Relaxed structures from a DFT study of a Si dangling bond (backed by three N) near the interface of Si3N4 on the polar faces of GaN

They can include metastable forms and reference structures, such as a clean host or a free molecule. Learned potentials proposed many of the starting structures, and made any amorphous part.

A reaction's end (Ga75H22N146Si50, charge +1), relaxed in r2SCAN:
293
Lattice="11.4786 0 0 -0.4415 11.4701 0 -0.2932 -0.2245 23.9293" pbc="T T T"
H 7.248 10.298 0.027
N 10.164 1.231 0.446
N 0.038 6.63 0.547
N 9.188 4.404 0.69
N 1.69 0.432 0.839
N 6.996 1.965 0.796
N 3.843 2.713 0.842
N 0.767 3.566 0.841
N 6.135 4.979 0.768
N 2.171 8.857 0.835
N 10.543 9.635 0.787
N 4.305 11.092 0.786
N 3.061 5.776 0.864
N 8.308 7.354 0.931
N 5.269 8.079 0.898
N 7.421 10.403 1.016
Ga 8.74 2.498 1.257
Ga 9.236 10.971 1.322
Ga 0.407 1.678 1.363
Ga 5.696 3.17 1.415
Ga 10.955 4.874 1.425
Ga 4.755 6.262 1.419
Ga 1.79 7.03 1.371
Ga 10.138 7.841 1.353
Ga 0.845 10.184 1.39
Ga 6.534 0.274 1.453
Ga 3.374 0.902 1.462
Ga 2.588 4.087 1.47
Ga 7.849 5.56 1.466
Ga 3.92 9.338 1.497
Ga 7.002 8.613 1.565
N 0.359 1.742 3.339
N 8.799 2.505 3.273
N 10.97 4.833 3.344
N 10.109 7.847 3.314
N 9.223 10.938 3.301
N 6.536 0.197 3.405
N 3.476 0.949 3.41
N 5.657 3.261 3.373
N 2.573 4.003 3.411
N 7.878 5.55 3.385
N 4.817 6.317 3.388
N 1.696 7.09 3.355
N 3.913 9.365 3.416
N 0.818 10.124 3.364
N 7.005 8.612 3.468
Ga 1.683 0.451 3.991
Ga 10.095 1.237 3.993
Ga 7.016 1.997 3.963
Ga 3.904 2.735 4.03
Ga 0.806 3.509 4
Ga 9.214 4.268 3.985
Ga 6.105 5.03 4.023
Ga 3.027 5.807 3.987
Ga -0.049 6.603 4.019
Ga 8.355 7.335 4.019
Ga 2.124 8.863 4.023
Ga 10.534 9.647 3.977
Ga 7.459 10.428 4.008
Ga 5.232 8.084 4.06
Ga 4.346 11.158 4.058
N 7.01 1.988 5.935
N 9.217 4.275 5.937
N 10.531 9.648 5.939
N 1.688 0.458 5.965
N 10.095 1.225 5.959
N 3.904 2.744 5.982
N 0.81 3.511 5.958
N 6.117 5.034 5.967
N 3.023 5.806 5.953
N -0.064 6.583 5.967
N 8.346 7.345 5.962
N 5.229 8.096 5.996
N 2.132 8.877 5.974
N 7.457 10.414 5.962
N 4.344 11.16 6.004
Ga 6.562 0.209 6.595
Ga 3.446 0.967 6.619
Ga 0.381 1.732 6.625
Ga 8.766 2.493 6.586
Ga 5.675 3.244 6.591
Ga 2.578 4.024 6.599
Ga 10.981 4.789 6.592
Ga 7.887 5.553 6.564
Ga 4.786 6.3 6.6
Ga 1.713 7.087 6.593
Ga 10.105 7.879 6.601
Ga 7.006 8.624 6.576
Ga 3.896 9.371 6.612
Ga 0.811 10.153 6.621
Ga 9.219 10.913 6.608
N 8.761 2.497 8.542
N 5.668 3.237 8.547
N 10.993 4.791 8.548
N 7.883 5.566 8.505
N 1.717 7.09 8.539
N 6.999 8.626 8.525
N 6.55 0.195 8.561
N 3.445 0.97 8.579
N 0.391 1.728 8.603
N 2.577 4.02 8.562
N 4.789 6.29 8.553
N 10.111 7.905 8.555
N 3.894 9.357 8.557
N 0.82 10.152 8.598
N 9.218 10.911 8.572
Ga 9.206 4.3 9.129
Ga -0.053 6.601 9.138
Ga 8.338 7.354 9.119
Ga 5.236 8.083 9.136
Ga 10.088 1.229 9.196
Ga 6.996 1.979 9.184
Ga 3.898 2.753 9.211
Ga 0.833 3.515 9.24
Ga 6.131 5.018 9.15
Ga 3.012 5.801 9.193
Ga 2.133 8.86 9.219
Ga 7.447 10.399 9.177
Ga 4.32 11.146 9.163
Ga 1.709 0.447 9.285
Ga 10.548 9.681 9.279
N 8.348 7.375 11.042
N 10.065 1.243 11.141
N 9.196 4.338 11.059
N 6.143 4.986 11.108
N 3.003 5.802 11.146
N -0.059 6.635 11.063
N 5.247 8.048 11.087
N 4.277 11.1 11.106
N 6.994 1.957 11.157
N 3.897 2.761 11.175
N 0.826 3.528 11.243
N 2.146 8.833 11.185
N 7.435 10.395 11.151
N 1.725 0.434 11.284
N 10.558 9.743 11.32
Ga 6.481 0.152 11.701
Ga 8.772 2.562 11.701
Ga 10.959 4.867 11.651
Ga 7.873 5.62 11.712
Ga 4.794 6.242 11.685
Ga 10.097 7.9 11.729
Ga 7.007 8.593 11.684
Ga 3.93 9.292 11.724
Ga 5.673 3.217 11.765
Ga 1.675 7.051 11.815
Ga 3.502 0.971 11.851
Ga 0.349 1.716 11.858
Ga 2.598 4.053 11.915
Ga 9.131 10.998 11.861
Ga 0.928 10.107 12.007
H 0.196 1.531 13.396
N 6.085 -0.053 13.529
H 3.866 1.148 13.459
N 8.918 2.942 13.562
N 10.782 5.195 13.588
N 8.068 5.774 13.641
N 5.008 6.095 13.604
N 9.996 7.819 13.633
N 6.982 8.286 13.595
N 1.4 7.122 13.744
N 2.945 4.268 13.798
N 4.062 8.684 13.768
N 9.01 -0.03 13.938
N 5.579 3.128 13.856
H -0.027 4.529 14.004
N 1.572 9.816 13.964
H 6.553 3.364 14.084
Si 9.138 4.564 14.086
Si 8.405 7.411 14.14
Si 5.482 7.622 14.108
H 4.269 9.636 14.113
Si 4.553 4.621 14.34
Si -0.221 6.828 14.265
H 0.434 2.659 14.446
Si 5.545 1.29 14.532
Si 2.37 8.335 14.485
H 9.315 10.948 14.481
Si 6.936 11.142 14.601
Si 8.81 1.691 14.712
N 0.542 3.392 15.155
Si 0.89 10.603 15.249
N 7.223 1.327 15.265
Si 2.164 3.896 15.263
N 1.515 0.811 15.5
N 10.665 10.644 15.672
N 3.381 2.746 15.845
N 9.192 4.328 15.756
N 4.633 0.433 15.897
N 10.077 1.83 15.907
N 5.708 7.525 15.934
N 8.465 7.832 15.861
N 6.509 10.095 15.887
N -0.385 6.778 16.017
N 4.745 4.846 16.085
H 5.83 6.503 16.113
Si 10.599 3.452 16.175
N 2.789 8.034 16.178
Si -0.114 0.806 16.278
Si 3.014 1.18 16.275
H 9.057 5.125 16.365
N 1.955 5.244 16.398
Si 7.082 8.594 16.471
Si 9.818 7.571 16.907
Si 4.319 7.931 16.946
N 1.278 10.033 16.894
Si 5.254 10.858 16.916
H 6.425 2.03 17.041
Si 4.559 3.333 16.98
Si 3.438 5.372 17.212
Si 0.499 5.739 17.158
Si -0.377 10.2 17.296
N 4.242 9.562 17.529
N 11.073 4.2 17.613
Si 2.478 9.174 17.622
N 5.71 2.342 17.705
N 2.586 1.35 17.921
H 6.825 6.027 17.862
N 10.297 8.912 17.937
N -0.151 0.315 18
N 9.403 6.426 18.096
N 4.087 6.672 18.099
N 6.848 0.096 18.155
N 3.513 3.986 18.195
N 7.09 8.755 18.163
H 2.023 0.616 18.324
N 0.612 6.742 18.588
H 8.745 2.136 18.655
Si 7.943 5.98 18.819
Si 2.679 2.718 18.939
Si 7.372 10.357 18.893
Si 5.911 1.265 19.148
N 9.646 2.198 19.123
Si 10.07 3.875 19.058
N 8.365 4.415 19.346
N 2.106 8.845 19.341
Si 10.365 0.68 19.426
Si 10.577 6.503 19.383
N 8.98 10.666 19.503
Si 10.112 9.29 19.649
Si 6.508 8.115 19.743
Si 4.288 6.258 19.845
N 4.979 -0.081 19.945
N 1.312 3.021 19.968
Si 1.608 7.259 19.951
N 3.837 2.282 20.104
N 10.94 4.967 20.077
N 5.436 4.888 20.164
N 2.575 5.853 20.268
N 7.506 6.852 20.259
N 9.904 7.763 20.32
N 4.896 7.912 20.272
N 6.643 9.747 20.324
N 6.412 2.459 20.364
Si 7.129 4.018 20.448
N 2.146 0.316 20.506
Si 1.132 4.642 20.622
N -0.027 9.885 20.599
Si 1.718 10.062 20.594
Si 3.782 0.727 20.798
Si 4.906 3.353 20.759
Si 4.781 9.732 20.814
N 10.992 0.93 21.137
Si 1.134 1.591 21.061
H -0.388 10.699 21.115
Si 8.706 7.367 21.485
H 0.17 8.225 21.523
N 0.71 7.36 21.561
N 3.14 9.873 21.679
Si 7.264 10.094 21.928
N 8.366 0.283 22.149
N 7.37 4.291 22.18
N 0.782 4.824 22.327
N 8.211 8.745 22.321
N 4.522 3.629 22.412
N 9.555 6.02 22.366
N 5.531 10.142 22.407
H 7.567 0.822 22.507
N 4.084 0.934 22.471
Si 9.806 1.255 22.511
N 1.681 2.296 22.54
N 10.128 3.03 22.522
H 5.502 6.111 22.562
Si -0.154 6.232 22.661
Si 8.976 4.389 22.846
Si 5.791 4.715 22.951
Si 4.054 10.825 22.97
Si 3.433 2.399 23.053
Si 0.387 3.347 23.051
H 1.936 8.63 23.743
H 10.18 9.397 23.695
H 5.013 7.907 23.808
H 7.957 7.28 23.85

A reaction's end (Ga75H22N146Si50, charge +1), relaxed in r2SCAN:
293
Lattice="11.4786 0 0 -0.4415 11.4701 0 -0.2932 -0.2245 23.9293" pbc="T T T"
H 7.251 10.3 0.022
N 10.161 1.233 0.442
N 0.035 6.633 0.54
N 9.185 4.407 0.69
N 1.689 0.436 0.832
N 6.995 1.968 0.788
N 3.842 2.719 0.835
N 0.764 3.568 0.837
N 6.132 4.982 0.766
N 2.17 8.861 0.833
N 10.543 9.639 0.785
N 4.303 11.095 0.784
N 3.059 5.78 0.854
N 8.306 7.357 0.931
N 5.267 8.082 0.894
N 7.42 10.405 1.01
Ga 8.737 2.498 1.262
Ga 9.235 10.973 1.324
Ga 0.407 1.679 1.364
Ga 5.695 3.17 1.416
Ga 10.954 4.875 1.427
Ga 4.75 6.267 1.421
Ga 1.79 7.033 1.37
Ga 10.137 7.846 1.355
Ga 0.846 10.188 1.393
Ga 6.533 0.277 1.453
Ga 3.371 0.906 1.46
Ga 2.588 4.092 1.469
Ga 7.846 5.563 1.469
Ga 3.919 9.341 1.498
Ga 6.999 8.617 1.566
N 0.359 1.744 3.337
N 8.799 2.507 3.271
N 10.97 4.835 3.341
N 10.11 7.85 3.312
N 9.223 10.941 3.299
N 6.536 0.2 3.401
N 3.476 0.952 3.406
N 5.657 3.262 3.37
N 2.574 4.006 3.407
N 7.877 5.552 3.384
N 4.817 6.319 3.385
N 1.696 7.092 3.351
N 3.913 9.367 3.413
N 0.819 10.128 3.362
N 7.005 8.615 3.466
Ga 1.685 0.454 3.994
Ga 10.095 1.239 3.995
Ga 7.015 1.998 3.966
Ga 3.904 2.738 4.032
Ga 0.807 3.511 4.001
Ga 9.214 4.27 3.987
Ga 6.104 5.032 4.025
Ga 3.026 5.81 3.989
Ga -0.048 6.605 4.02
Ga 8.355 7.338 4.021
Ga 2.125 8.865 4.025
Ga 10.535 9.65 3.98
Ga 7.459 10.43 4.011
Ga 5.231 8.086 4.061
Ga 4.347 11.161 4.059
N 7.011 1.99 5.934
N 9.219 4.277 5.936
N 10.533 9.65 5.938
N 1.691 0.46 5.964
N 10.097 1.226 5.957
N 3.906 2.746 5.98
N 0.813 3.513 5.955
N 6.118 5.035 5.964
N 3.025 5.808 5.95
N -0.062 6.585 5.965
N 8.348 7.347 5.96
N 5.23 8.098 5.993
N 2.133 8.878 5.972
N 7.458 10.417 5.96
N 4.346 11.162 6.001
Ga 6.564 0.211 6.6
Ga 3.45 0.968 6.623
Ga 0.384 1.734 6.627
Ga 8.767 2.495 6.588
Ga 5.677 3.246 6.594
Ga 2.58 4.026 6.602
Ga 10.984 4.791 6.593
Ga 7.888 5.556 6.566
Ga 4.787 6.303 6.602
Ga 1.716 7.089 6.596
Ga 10.107 7.881 6.603
Ga 7.008 8.627 6.578
Ga 3.898 9.373 6.614
Ga 0.813 10.154 6.624
Ga 9.22 10.914 6.611
N 8.764 2.499 8.541
N 5.672 3.239 8.546
N 10.997 4.793 8.546
N 7.885 5.568 8.503
N 4.793 6.291 8.549
N 1.722 7.092 8.538
N 7.001 8.628 8.522
N 6.552 0.196 8.562
N 3.45 0.97 8.58
N 0.395 1.73 8.601
N 2.582 4.022 8.561
N 10.114 7.907 8.553
N 3.897 9.359 8.554
N 0.823 10.153 8.597
N 9.22 10.912 8.572
Ga 9.209 4.303 9.128
Ga -0.049 6.604 9.139
Ga 8.339 7.357 9.122
Ga 5.239 8.085 9.141
Ga 10.092 1.23 9.196
Ga 6.999 1.98 9.188
Ga 3.902 2.754 9.214
Ga 0.838 3.517 9.241
Ga 6.133 5.02 9.155
Ga 3.018 5.803 9.198
Ga 2.139 8.861 9.223
Ga 7.449 10.398 9.184
Ga 4.323 11.143 9.173
Ga 1.713 0.447 9.287
Ga 10.551 9.682 9.281
N 8.35 7.379 11.041
N 10.071 1.245 11.138
N 9.202 4.341 11.055
N 6.147 4.988 11.108
N 3.011 5.804 11.147
N -0.055 6.638 11.062
N 5.252 8.048 11.081
N 4.282 11.095 11.112
N 6.999 1.959 11.158
N 3.902 2.76 11.174
N 0.833 3.53 11.242
N 2.152 8.834 11.184
N 7.438 10.393 11.155
N 1.73 0.434 11.282
N 10.562 9.745 11.319
Ga 10.965 4.87 11.647
Ga 6.485 0.152 11.707
Ga 8.779 2.564 11.697
Ga 7.876 5.623 11.711
Ga 4.803 6.251 11.703
Ga 10.097 7.902 11.729
Ga 7.004 8.59 11.703
Ga 3.938 9.283 11.748
Ga 5.677 3.221 11.768
Ga 1.681 7.051 11.814
Ga 3.507 0.969 11.854
Ga 0.356 1.716 11.856
Ga 2.608 4.055 11.918
Ga 9.134 11.001 11.859
Ga 0.935 10.106 12.006
H 0.205 1.529 13.395
N 6.099 -0.039 13.536
H 3.858 1.146 13.456
N 8.945 2.948 13.555
N 10.795 5.2 13.585
N 8.083 5.773 13.634
N 5.019 6.092 13.605
N 10 7.822 13.634
N 6.987 8.28 13.6
N 1.407 7.119 13.744
N 2.96 4.266 13.797
N 4.065 8.669 13.755
N 9.022 -0.01 13.934
N 5.583 3.129 13.855
H -0.01 4.535 13.995
N 1.575 9.807 13.963
H 6.555 3.364 14.086
Si 9.152 4.569 14.077
Si 8.404 7.413 14.139
H 4.272 9.611 14.124
Si 5.5 7.598 14.192
Si 4.569 4.632 14.347
Si -0.214 6.833 14.255
H 0.446 2.655 14.438
Si 5.558 1.303 14.533
Si 2.389 8.328 14.481
H 9.319 10.959 14.477
Si 6.954 11.169 14.608
Si 8.821 1.705 14.706
N 0.553 3.389 15.148
Si 0.89 10.585 15.25
N 7.233 1.363 15.26
Si 2.177 3.892 15.255
N 1.508 0.793 15.501
N 10.665 10.626 15.683
N 3.361 2.72 15.841
N 9.207 4.33 15.751
N 4.641 0.436 15.897
N 10.084 1.828 15.913
N 5.707 7.62 15.917
N 8.465 7.84 15.862
N 6.585 10.168 15.923
N -0.384 6.782 16.015
N 4.733 4.806 16.09
Si 10.615 3.448 16.16
N 2.806 8.027 16.179
Si -0.114 0.792 16.275
Si 3.009 1.158 16.273
H 9.102 5.142 16.343
N 1.968 5.246 16.389
Si 7.038 8.595 16.427
Si 9.819 7.595 16.883
Si 4.377 7.919 16.9
N 1.291 10.021 16.898
Si 5.263 10.857 16.907
H 6.412 2.03 17.043
Si 4.531 3.308 16.972
Si 0.52 5.747 17.137
Si 3.463 5.372 17.196
Si -0.359 10.19 17.302
H 6.912 6.072 17.415
N 4.254 9.563 17.534
N 11.085 4.205 17.602
Si 2.514 9.162 17.601
N 5.701 2.342 17.713
N 2.586 1.337 17.923
H 6.543 5.612 17.929
N 10.308 8.902 17.945
N -0.149 0.304 18.005
N 9.395 6.428 18.077
N 4.103 6.671 18.098
N 6.854 0.101 18.166
N 3.497 3.982 18.192
N 7.086 8.733 18.151
H 2.049 0.593 18.341
H 8.776 2.131 18.6
N 0.623 6.744 18.576
Si 2.662 2.716 18.929
Si 7.373 10.347 18.875
Si 10.123 3.852 19.044
Si 8.08 5.99 18.965
Si 5.913 1.253 19.143
N 9.651 2.194 19.117
N 2.112 8.843 19.338
Si 10.367 0.67 19.424
N 8.368 4.405 19.361
Si 10.612 6.511 19.382
N 8.976 10.657 19.503
Si 10.105 9.289 19.645
Si 6.473 8.142 19.718
Si 4.275 6.269 19.829
N 4.968 -0.074 19.946
Si 1.619 7.264 19.944
N 1.284 3.018 19.957
N 3.799 2.293 20.12
N 5.441 4.888 20.136
N 10.941 4.971 20.071
N 2.571 5.85 20.27
N 7.458 6.86 20.258
N 9.877 7.753 20.306
N 4.881 7.917 20.28
N 6.636 9.753 20.314
N 6.394 2.453 20.362
N 2.135 0.31 20.507
Si 7.115 3.996 20.465
Si 1.137 4.641 20.623
N -0.034 9.87 20.604
Si 1.715 10.057 20.588
Si 4.886 3.36 20.744
Si 3.769 0.734 20.797
Si 4.764 9.742 20.812
N 10.984 0.925 21.137
Si 1.125 1.588 21.058
H -0.395 10.684 21.122
N 0.695 7.353 21.541
Si 8.711 7.377 21.508
H 0.169 8.227 21.511
N 3.131 9.874 21.682
Si 7.249 10.104 21.919
N 8.357 0.286 22.149
N 7.367 4.288 22.18
N 0.775 4.825 22.323
N 8.197 8.75 22.314
N 4.516 3.64 22.4
N 9.546 6.021 22.359
N 5.524 10.148 22.401
H 7.565 0.818 22.531
N 4.079 0.938 22.469
Si 9.802 1.253 22.512
N 1.676 2.3 22.532
N 10.123 3.032 22.516
H 5.508 6.11 22.549
Si -0.155 6.233 22.661
Si 8.972 4.384 22.852
Si 3.429 2.405 23.047
Si 0.383 3.347 23.05
Si 5.785 4.716 22.954
Si 4.048 10.83 22.97
H 1.937 8.639 23.741
H 10.19 9.406 23.693
H 5.01 7.911 23.804
H 7.949 7.278 23.851

A reaction's end (Ga75H22N146Si50, charge +1), relaxed in r2SCAN:
293
Lattice="11.4786 0 0 -0.4415 11.4701 0 -0.2932 -0.2245 23.9293" pbc="T T T"
H 7.214 10.317 0.011
N 10.134 1.235 0.439
N 0.001 6.643 0.549
N 9.155 4.41 0.679
N 1.664 0.437 0.821
N 6.965 1.97 0.789
N 0.732 3.563 0.839
N 6.097 4.985 0.808
N 2.147 8.861 0.832
N 10.517 9.641 0.78
N 4.284 11.093 0.781
N 3.799 2.707 0.861
N 3.032 5.782 0.869
N 8.283 7.359 0.916
N 5.241 8.08 0.9
N 7.398 10.406 1
Ga 8.707 2.505 1.26
Ga 9.211 10.974 1.32
Ga 0.382 1.676 1.368
Ga 5.664 3.167 1.429
Ga 10.921 4.876 1.425
Ga 4.72 6.272 1.445
Ga 1.762 7.036 1.376
Ga 10.107 7.852 1.359
Ga 0.821 10.188 1.385
Ga 6.512 0.277 1.454
Ga 3.345 0.893 1.47
Ga 2.556 4.095 1.479
Ga 7.823 5.567 1.47
Ga 3.897 9.341 1.497
Ga 6.977 8.618 1.556
N 0.344 1.743 3.337
N 8.782 2.509 3.268
N 10.953 4.837 3.339
N 10.091 7.852 3.312
N 9.207 10.943 3.294
N 6.522 0.2 3.401
N 3.459 0.947 3.411
N 5.64 3.26 3.379
N 2.555 4.007 3.415
N 7.863 5.554 3.384
N 4.799 6.322 3.401
N 1.678 7.095 3.355
N 3.898 9.368 3.413
N 0.803 10.129 3.356
N 6.991 8.617 3.458
Ga 1.668 0.452 3.998
Ga 10.079 1.241 3.993
Ga 7.001 1.998 3.969
Ga 3.886 2.736 4.036
Ga 0.789 3.512 4.003
Ga 9.198 4.272 3.988
Ga 6.09 5.032 4.027
Ga 3.009 5.811 3.996
Ga -0.065 6.607 4.02
Ga 8.338 7.34 4.021
Ga 2.11 8.868 4.023
Ga 10.52 9.653 3.977
Ga 7.445 10.43 4.009
Ga 5.219 8.09 4.064
Ga 4.334 11.16 4.06
N 7.007 1.99 5.934
N 9.214 4.278 5.935
N 10.527 9.652 5.934
N 1.685 0.461 5.964
N 10.092 1.228 5.954
N 3.9 2.746 5.982
N 0.806 3.514 5.955
N 6.114 5.036 5.964
N 3.02 5.809 5.954
N -0.069 6.587 5.963
N 8.341 7.349 5.958
N 5.227 8.101 5.994
N 2.129 8.881 5.969
N 7.453 10.418 5.958
N 4.343 11.164 6
Ga 6.561 0.212 6.601
Ga 3.446 0.968 6.623
Ga 0.378 1.736 6.626
Ga 8.764 2.497 6.588
Ga 5.674 3.247 6.595
Ga 2.575 4.027 6.603
Ga 10.979 4.792 6.594
Ga 7.884 5.557 6.566
Ga 4.785 6.304 6.601
Ga 1.711 7.091 6.593
Ga 10.101 7.883 6.6
Ga 7.005 8.63 6.58
Ga 3.895 9.376 6.614
Ga 0.808 10.155 6.62
Ga 9.216 10.916 6.609
N 8.77 2.502 8.539
N 5.681 3.24 8.545
N 11.002 4.794 8.546
N 7.891 5.569 8.502
N 4.802 6.293 8.546
N 1.728 7.094 8.532
N 10.117 7.91 8.549
N 7.009 8.632 8.522
N 6.559 0.199 8.562
N 3.457 0.969 8.576
N 0.4 1.733 8.598
N 2.589 4.022 8.56
N 3.904 9.362 8.552
N 0.827 10.154 8.59
N 9.225 10.916 8.569
Ga 9.215 4.304 9.129
Ga -0.043 6.608 9.131
Ga 8.345 7.357 9.122
Ga 5.247 8.087 9.138
Ga 10.097 1.234 9.194
Ga 7.008 1.982 9.189
Ga 3.912 2.752 9.209
Ga 0.846 3.518 9.24
Ga 6.141 5.022 9.156
Ga 3.027 5.806 9.191
Ga 2.146 8.864 9.214
Ga 7.456 10.402 9.186
Ga 4.332 11.146 9.177
Ga 1.72 0.447 9.279
Ga 10.557 9.685 9.275
N -0.038 6.644 11.05
N 8.362 7.376 11.04
N 10.085 1.252 11.137
N 9.217 4.343 11.055
N 6.164 4.989 11.11
N 3.031 5.81 11.137
N 5.269 8.052 11.075
N 4.303 11.099 11.116
N 7.022 1.963 11.16
N 3.924 2.755 11.162
N 0.855 3.532 11.244
N 2.168 8.838 11.171
N 7.453 10.399 11.157
N 1.744 0.434 11.263
N 10.576 9.749 11.31
Ga 10.982 4.875 11.634
Ga 6.502 0.159 11.716
Ga 8.798 2.571 11.707
Ga 7.893 5.622 11.723
Ga 4.822 6.258 11.701
Ga 10.111 7.905 11.718
Ga 7.021 8.593 11.699
Ga 3.953 9.287 11.737
Ga 0.375 1.712 11.845
Ga 5.693 3.218 11.761
Ga 1.7 7.057 11.798
Ga 3.516 0.969 11.86
Ga 2.643 4.057 11.902
Ga 9.153 11.005 11.855
Ga 0.951 10.109 11.991
H 3.811 1.131 13.444
H 0.227 1.488 13.381
N 6.146 0.001 13.556
N 8.986 2.961 13.57
N 10.823 5.219 13.563
N 5.067 6.113 13.599
N 10.019 7.833 13.62
N 7.015 8.298 13.595
N 8.111 5.772 13.65
N 1.436 7.128 13.725
N 4.09 8.684 13.737
N 3.054 4.267 13.764
N 9.062 0.003 13.942
N 5.645 3.131 13.86
N 1.605 9.814 13.942
H 0.035 4.559 13.956
H 6.626 3.363 14.061
Si 9.2 4.585 14.095
Si 8.426 7.422 14.14
H 4.291 9.625 14.112
Si -0.188 6.849 14.229
Si 5.527 7.624 14.189
H 0.556 2.658 14.334
Si 4.646 4.648 14.341
Si 2.418 8.337 14.464
H 9.364 10.963 14.472
Si 5.644 1.334 14.57
Si 7 11.174 14.627
Si 8.882 1.715 14.717
N 0.649 3.402 15.034
Si 2.259 3.918 15.208
Si 0.926 10.581 15.234
N 7.302 1.374 15.297
N 1.555 0.788 15.506
N 10.696 10.623 15.647
N 3.408 2.731 15.839
N 9.34 4.341 15.768
N 4.693 0.46 15.911
N 10.173 1.848 15.915
N 5.712 7.656 15.906
N 8.49 7.843 15.85
N 6.624 10.176 15.942
N -0.339 6.789 15.986
Si 10.763 3.462 16.092
N 4.798 4.808 16.088
N 2.835 8.057 16.163
Si -0.062 0.767 16.27
Si 3.057 1.168 16.259
N 2.077 5.31 16.302
H 9.207 5.109 16.415
Si 7.065 8.582 16.439
Si 9.821 7.531 16.875
Si 4.399 7.939 16.902
N 1.295 10.002 16.879
Si 5.297 10.864 16.923
Si 4.58 3.323 16.97
H 6.436 2.024 17.06
Si 0.641 5.812 17.071
Si 3.532 5.392 17.171
Si -0.36 10.14 17.262
N -0.089 4.178 17.499
N 4.266 9.583 17.548
Si 2.528 9.167 17.589
N 5.738 2.362 17.731
H 6.799 6.119 17.756
N 2.619 1.342 17.92
N 10.295 8.87 17.913
N -0.132 0.245 17.988
N 9.397 6.323 18.027
H 9.484 2.238 18.086
N 4.084 6.698 18.106
N 6.873 0.123 18.189
N 3.51 3.992 18.178
N 7.097 8.757 18.155
H 2.106 0.583 18.345
N 0.617 6.75 18.542
H 8.153 3.639 18.692
Si 7.888 5.978 18.733
Si 2.656 2.734 18.89
Si 7.376 10.349 18.878
N 9.931 2.257 19.005
Si 11.067 3.57 19.055
Si 5.945 1.283 19.164
N 8.076 4.405 19.343
Si 10.563 6.419 19.295
N 2.101 8.848 19.327
Si 10.394 0.629 19.406
N 8.984 10.639 19.493
Si 10.104 9.238 19.615
Si 6.491 8.119 19.713
Si 4.251 6.321 19.845
N 4.952 0.003 19.945
N 1.139 3.041 19.861
Si 1.563 7.288 19.923
N -0.434 4.955 20.045
N 7.48 6.825 20.212
N 3.573 2.379 20.256
N 5.292 4.939 20.255
N 2.548 5.89 20.297
N 9.9 7.69 20.251
N 4.882 7.944 20.28
N 6.617 9.758 20.307
N 6.239 2.521 20.399
N 2.106 0.296 20.5
Si 6.915 4.119 20.513
N -0.047 9.846 20.588
Si 1.703 10.043 20.582
Si 1.198 4.763 20.721
Si 3.73 0.763 20.809
Si 4.747 3.394 20.808
Si 4.771 9.76 20.798
N 10.951 0.918 21.134
Si 1.092 1.536 21.085
H -0.43 10.623 21.137
Si 8.695 7.341 21.428
H 0.122 8.217 21.508
N 0.682 7.366 21.562
N 3.131 9.892 21.66
Si 7.253 10.086 21.904
N 8.338 0.285 22.134
N 7.29 4.347 22.211
N 9.538 6.001 22.329
N 8.217 8.733 22.258
N 0.776 4.846 22.386
N 5.519 10.162 22.395
H 7.538 0.801 22.523
N 4.034 0.941 22.483
Si 9.768 1.255 22.517
N 1.632 2.323 22.503
N 10.088 3.034 22.507
N 4.444 3.658 22.475
H 5.411 6.136 22.622
Si -0.189 6.252 22.677
Si 8.924 4.394 22.834
Si 5.717 4.743 23.004
Si 4.038 10.834 22.966
Si 3.389 2.401 23.078
Si 0.333 3.35 23.054
H 1.913 8.63 23.739
H 10.154 9.397 23.688
H 7.94 7.276 23.833
H 4.979 7.894 23.809
